Relaxed surfaces of BaNi5Ga3 (Pmma)

Miller indices refer to the conventional cell with roughly a = 8.0 Å, b = 8.3 Å, c = 4.3 Å. A slab's termination, or an adsorbate's site, needn't be the most stable one. Unless it was free, the lattice is the bulk crystal's, which may come from another functional.

A (010) slab with Ba2 beyond the crystal's formula (Ba6Ga12Ni20), relaxed in r2SCAN:
38
Lattice="4.2758 0 0 0 8.1745 0 0 0 32.2765" pbc="T T F"
Ba 2.077 2.044 8.089
Ba 2.199 6.131 8.089
Ga 0 0 9.597
Ga 0 4.087 9.597
Ni 2.138 0 10.733
Ni 2.138 4.087 10.733
Ni 3.67 2.044 10.777
Ni 0.606 6.131 10.777
Ni 0 0 12.016
Ga 1.545 2.044 12.016
Ni 0 4.087 12.016
Ga 2.731 6.131 12.016
Ni 2.138 0 13.301
Ni 3.664 2.044 13.259
Ni 2.138 4.087 13.301
Ni 0.612 6.131 13.259
Ga 0 0 14.414
Ga 0 4.087 14.414
Ba 2.041 2.044 16.138
Ba 2.235 6.131 16.138
Ga 0 0 17.862
Ga 0 4.087 17.862
Ni 2.138 0 18.976
Ni 3.664 2.044 19.018
Ni 2.138 4.087 18.976
Ni 0.612 6.131 19.018
Ni 0 0 20.261
Ga 1.545 2.044 20.261
Ni 0 4.087 20.261
Ga 2.731 6.131 20.261
Ni 2.138 0 21.544
Ni 3.67 2.044 21.5
Ni 2.138 4.087 21.544
Ni 0.606 6.131 21.5
Ga 0 0 22.68
Ga 0 4.087 22.68
Ba 2.077 2.044 24.187
Ba 2.199 6.131 24.187

A (010) slab with Ba5Ga3Ni3 beyond the crystal's formula (Ba12Ga24Ni38), relaxed in r2SCAN:
74
Lattice="4.2758 0 0 0 16.3491 0 0 0 32.2765" pbc="T T F"
Ba 2.194 6.15 8.079
Ba 2.082 10.199 8.079
Ba 2.068 2.076 8.177
Ba 2.208 14.273 8.177
Ga 4.27 4.138 9.602
Ga 0 8.175 9.614
Ga 0.005 12.211 9.602
Ga 0 0 9.726
Ni 3.786 2.074 10.767
Ni 2.138 4.053 10.752
Ni 0.622 6.138 10.797
Ni 2.138 8.175 10.752
Ni 3.654 10.212 10.797
Ni 2.138 12.296 10.752
Ni 0.49 14.275 10.767
Ni 0 0 12.028
Ga 1.623 1.973 11.986
Ni 0.009 4.099 12.033
Ga 2.741 6.12 12.03
Ni 0 8.175 12.033
Ga 1.535 10.229 12.03
Ni 4.267 12.25 12.033
Ga 2.653 14.376 11.986
Ni 3.706 2.037 13.247
Ni 0.57 14.312 13.247
Ni 2.138 0 13.336
Ni 2.147 4.055 13.306
Ni 0.626 6.13 13.275
Ni 2.138 8.175 13.309
Ni 3.65 10.219 13.275
Ni 2.128 12.294 13.306
Ga 0 0 14.442
Ga 0.014 4.085 14.426
Ga 0 8.175 14.426
Ga 4.262 12.264 14.426
Ba 2.059 2.047 16.138
Ba 2.243 6.127 16.138
Ba 2.033 10.222 16.138
Ba 2.217 14.302 16.138
Ga 0 0 17.835
Ga 0.014 4.085 17.851
Ga 0 8.175 17.85
Ga 4.262 12.264 17.851
Ni 2.138 0 18.941
Ni 3.706 2.037 19.029
Ni 2.147 4.055 18.971
Ni 0.626 6.13 19.001
Ni 2.138 8.175 18.967
Ni 3.65 10.219 19.001
Ni 2.128 12.294 18.971
Ni 0.57 14.312 19.029
Ni 0 0 20.248
Ni 0.009 4.099 20.243
Ga 2.741 6.12 20.246
Ni 0 8.175 20.244
Ga 1.535 10.229 20.246
Ni 4.267 12.25 20.243
Ga 1.623 1.973 20.29
Ga 2.653 14.376 20.29
Ni 3.786 2.074 21.51
Ni 2.138 4.053 21.524
Ni 0.622 6.138 21.48
Ni 2.138 8.175 21.524
Ni 3.654 10.212 21.48
Ni 2.138 12.296 21.524
Ni 0.49 14.275 21.51
Ga 0 0 22.551
Ga 4.27 4.138 22.675
Ga 0 8.175 22.662
Ga 0.005 12.211 22.675
Ba 2.068 2.076 24.099
Ba 2.208 14.273 24.099
Ba 2.194 6.15 24.197
Ba 2.082 10.199 24.197
